Relaxed structures from a DFT study of these cases:
- solid Al(C7H9O2)3 (C7H9O2 has SMILES CC(=O)C1=C([O-])CCC1); molecular crystal, 4 formula units per primitive cell
- gaseous Al(C7H9O2)3 (C7H9O2 has SMILES CC(=O)C1=C([O-])CCC1); 4 formula units per primitive cell

They can include metastable forms, forms that only their symmetry keeps from distorting, and reference structures, such as a clean host or a free molecule. Many lattices were held, and may come from another functional.

The crystal (Al(C7H9O2)3), relaxed in rev-vdW-DF2 with the lattice free:
{"group": "P2_1/c", "cell": {"a": 8.16, "b": 15.445, "c": 14.863, "beta": 92.82}, "sites": [["Al", "4e", 0.139, 0.6722, 0.3395], ["C", "4e", 0.0018, 0.6576, 0.0613], ["C", "4e", 0.0582, 0.6455, 0.8235], ["C", "4e", 0.1083, 0.1621, 0.664], ["C", "4e", 0.1093, 0.6517, 0.1457], ["C", "4e", 0.1164, 0.554, 0.8134], ["C", "4e", 0.1228, 0.094, 0.9125], ["C", "4e", 0.1589, 0.5012, 0.4218], ["C", "4e", 0.1622, 0.2426, 0.6329], ["C", "4e", 0.2456, 0.0964, 0.662], ["C", "4e", 0.2459, 0.5333, 0.4986], ["C", "4e", 0.2759, 0.6222, 0.5114], ["C", "4e", 0.2775, 0.6356, 0.14], ["C", "4e", 0.3131, 0.0178, 0.0791], ["C", "4e", 0.339, 0.2371, 0.6082], ["C", "4e", 0.3624, 0.6381, 0.6021], ["C", "4e", 0.3678, 0.6192, 0.0553], ["C", "4e", 0.3877, 0.6397, 0.2154], ["C", "4e", 0.4, 0.1539, 0.6558], ["C", "4e", 0.4264, 0.548, 0.6303], ["C", "4e", 0.438, 0.1296, 0.3137], ["C", "4e", 0.4618, 0.0877, 0.4075], ["H", "4e", 0.0013, 0.5958, 0.0238], ["H", "4e", 0.0089, 0.104, 0.8711], ["H", "4e", 0.0435, 0.5183, 0.7611], ["H", "4e", 0.0509, 0.7071, 0.0163], ["H", "4e", 0.1014, 0.5186, 0.8772], ["H", "4e", 0.1139, 0.1256, 0.9784], ["H", "4e", 0.1241, 0.1743, 0.4222], ["H", "4e", 0.2135, 0.0411, 0.1207], ["H", "4e", 0.2224, 0.1259, 0.8768], ["H", "4e", 0.2301, 0.0539, 0.6019], ["H", "4e", 0.2468, 0.5535, 0.7986], ["H", "4e", 0.2524, 0.0527, 0.7208], ["H", "4e", 0.273, 0.6643, 0.649], ["H", "4e", 0.307, 0.5704, 0.0108], ["H", "4e", 0.3415, 0.2316, 0.5338], ["H", "4e", 0.3594, 0.093, 0.2649], ["H", "4e", 0.3627, 0.103, 0.4526], ["H", "4e", 0.3767, 0.6788, 0.0144], ["H", "4e", 0.3825, 0.1951, 0.3175], ["H", "4e", 0.3827, 0.0756, 0.06], ["H", "4e", 0.4111, 0.2052, 0.1276], ["H", "4e", 0.4314, 0.5382, 0.7037], ["H", "4e", 0.4481, 0.0394, 0.8919], ["H", "4e", 0.4483, 0.1708, 0.7242], ["H", "4e", 0.4588, 0.6878, 0.5974], ["H", "4e", 0.4644, 0.0168, 0.3997], ["H", "4e", 0.4992, 0.6227, 0.8783], ["O", "4e", 0.0411, 0.6638, 0.2212], ["O", "4e", 0.0755, 0.1887, 0.1195], ["O", "4e", 0.1096, 0.5505, 0.3555], ["O", "4e", 0.1677, 0.7059, 0.8243], ["O", "4e", 0.2348, 0.6846, 0.4578], ["O", "4e", 0.3536, 0.6534, 0.2976]]}

A free molecule (1 Al, 21 C, 27 H and 6 O atoms), relaxed in rev-vdW-DF2:
55
pbc="F F F"
H -3.446 -2.446 -0.612
H -4.692 -1.285 -0.037
H -3.951 -2.411 1.109
H 3.852 2.087 0.575
H 3.451 3.636 -0.246
H 4.197 2.324 -1.17
H 1.381 -3.844 -2.48
H 2.997 -3.192 -2.172
H 1.843 -2.269 -3.198
H -2.783 3.092 2.185
H -1.659 2.519 3.432
H -1.105 3.622 -2.895
H -1.014 2.201 -3.953
H 0.709 -2.869 3.325
H 2.41 -2.475 3.01
H -4.527 -0.468 2.737
H -4.91 0.905 1.685
H 2.891 3.481 -3.091
H 1.768 4.582 -2.275
H 1.937 -4.904 -0.138
H 3.324 -3.987 0.474
H -4.412 2.103 3.742
H -3.241 0.866 4.246
H 0.655 4.399 -4.43
H 1.246 2.74 -4.658
H 2.49 -4.896 2.569
H 0.817 -4.884 1.973
O -1.573 -0.909 -0.168
O 1.662 1.074 0.081
O 0.831 -1.063 -1.302
O -0.752 1.339 1.187
O -0.585 1.178 -1.498
O 0.572 -0.954 1.434
C -2.663 -0.795 0.506
C 2.125 1.994 -0.689
C 1.409 -2.194 -1.102
C -1.905 1.204 1.721
C 0.114 2.062 -2.102
C 1.138 -2.096 1.34
C -2.862 0.204 1.469
C 1.418 2.489 -1.794
C 1.552 -2.761 0.172
C -3.749 -1.795 0.216
C 3.487 2.54 -0.354
C 1.942 -2.909 -2.314
C -2.442 2.193 2.732
C -0.423 2.841 -3.282
C 1.499 -2.914 2.56
C -4.105 0.449 2.294
C 1.849 3.582 -2.746
C 2.221 -4.071 0.525
C -3.615 1.438 3.381
C 0.841 3.446 -3.915
C 1.761 -4.316 1.985
Al 0.025 0.117 -0.044

A free molecule (1 Al, 21 C, 27 H and 6 O atoms), relaxed in rev-vdW-DF2:
55
pbc="F F F"
H 0.069 -2.218 3.621
H -0.713 -3.722 3.019
H -1.713 -2.411 3.66
H 0.027 2.736 -3.5
H 0.814 1.649 -4.696
H 1.806 2.752 -3.732
H 2.555 2.398 3.235
H 2.446 3.736 2.081
H 3.36 2.248 1.643
H -2.451 -3.484 -1.932
H -3.52 -2.069 -1.976
H 2.816 -2.789 -2.661
H 3.864 -2.243 -1.338
H -3.275 2.115 2.084
H -2.71 3.512 1.148
H -3.379 -3.526 1.96
H -2.362 -4.573 0.957
H 3.537 0.855 -4.154
H 2.59 -0.519 -4.748
H 0.24 3.584 3.853
H -0.138 4.61 2.458
H -4.278 -4.34 -0.522
H -4.623 -2.708 0.091
H 4.576 -1.701 -3.993
H 4.866 -0.508 -2.709
H -2.362 4.403 3.417
H -2.002 2.78 4.043
O -0.052 -1.069 1.446
O 0.216 1.116 -1.654
O 1.394 1.053 0.753
O -1.197 -1.063 -1.056
O 1.477 -1.146 -0.737
O -1.344 1.079 0.514
C -0.885 -2.011 1.715
C 1.048 1.063 -2.633
C 1.231 2.019 1.587
C -1.911 -1.978 -0.52
C 2.177 -0.95 -1.789
C -1.22 2.004 1.387
C -1.843 -2.467 0.797
C 2.049 0.086 -2.73
C -0.034 2.494 1.963
C -0.796 -2.625 3.085
C 0.907 2.114 -3.701
C 2.476 2.638 2.161
C -2.964 -2.734 -1.3
C 3.282 -1.895 -2.204
C -2.41 2.773 1.916
C -2.848 -3.578 0.996
C 3.058 -0.087 -3.842
C -0.344 3.624 2.919
C -3.813 -3.396 -0.202
C 4.082 -1.078 -3.233
C -1.861 3.453 3.182
Al 0.084 -0.007 -0.129
